Relaxed crystal structures

Po2O3(SO4) (Pmn21), relaxed in r2SCAN:
{"group": "Pmn2_1", "cell": {"a": 9.086, "b": 7.148, "c": 4.301}, "sites": [["Po", "4b", 0.2017, 0.1846, 0], ["S", "2a", 0, 0.5184, 0.5232], ["O", "2a", 0, 0.0697, 0.9407], ["O", "4b", 0.2772, 0.9065, -0.0114], ["O", "4b", 0.1355, 0.4919, 0.7091], ["O", "2a", 0, 0.7086, 0.3913], ["O", "2a", 0, 0.3715, 0.2754]]}

CaPoO3 (Pnma), relaxed in r2SCAN:
{"group": "Pnma", "cell": {"a": 6.049, "b": 8.372, "c": 5.785}, "sites": [["Ca", "4c", 0.0556, 0.25, 0.9853], ["Po", "4b", 0, 0, 0.5], ["O", "4c", 0.4303, 0.25, 0.1337], ["O", "8d", 0.3094, 0.0694, 0.6852]]}

BaPoO3 (P21/m), relaxed in r2SCAN:
{"group": "P2_1/m", "cell": {"a": 4.363, "b": 6.259, "c": 7.424, "beta": 108.34}, "sites": [["Ba", "2e", 0.335, 0.25, 0.6635], ["Po", "2e", 0.056, 0.25, 0.1343], ["O", "2e", 0.5179, 0.25, 0.0995], ["O", "4f", 0.1533, 0.0135, 0.3224]]}

MgPoO3 (R-3), relaxed in r2SCAN:
{"group": "R-3", "cell": {"a": 5.683, "c": 13.811}, "sites": [["Mg", "6c", 0, 0, 0.3593], ["Po", "6c", 0, 0, 0.1414], ["O", "18f", 0.2565, -0.0365, 0.2472]]}

BaPoO3 (R-3), relaxed in r2SCAN:
{"group": "R-3", "cell": {"a": 6.46, "c": 16.23}, "sites": [["Ba", "6c", 0, 0, 0.3769], ["Po", "6c", 0, 0, 0.1616], ["O", "18f", 0.2564, -0.001, 0.2354]]}

MgPoO3 (Pnma), relaxed in r2SCAN:
{"group": "Pnma", "cell": {"a": 5.893, "b": 7.646, "c": 5.351}, "sites": [["Mg", "4b", 0, 0, 0.5], ["Po", "4c", 0.9574, 0.25, 0.9894], ["O", "4c", 0.0492, 0.25, 0.3598], ["O", "8d", 0.1792, 0.0605, 0.8379]]}

BaPoO3 (Pnma), relaxed in r2SCAN:
{"group": "Pnma", "cell": {"a": 6.857, "b": 8.925, "c": 6.461}, "sites": [["Ba", "4b", 0, 0, 0.5], ["Po", "4c", 0.9967, 0.25, 0.9954], ["O", "4c", 0.1172, 0.25, 0.2761], ["O", "8d", 0.1545, 0.0887, 0.8617]]}

BaPoO3 (Pna21), relaxed in r2SCAN:
{"group": "Pna2_1", "cell": {"a": 6.27, "b": 6.302, "c": 8.909}, "sites": [["Ba", "4a", 0.0322, 0.0076, 0], ["Po", "4a", -0.0089, 0.5009, 0.2448], ["O", "4a", 0.0172, 0.4147, 0.5209], ["O", "4a", 0.1947, 0.7645, 0.7027], ["O", "4a", 0.2718, 0.3123, 0.793]]}
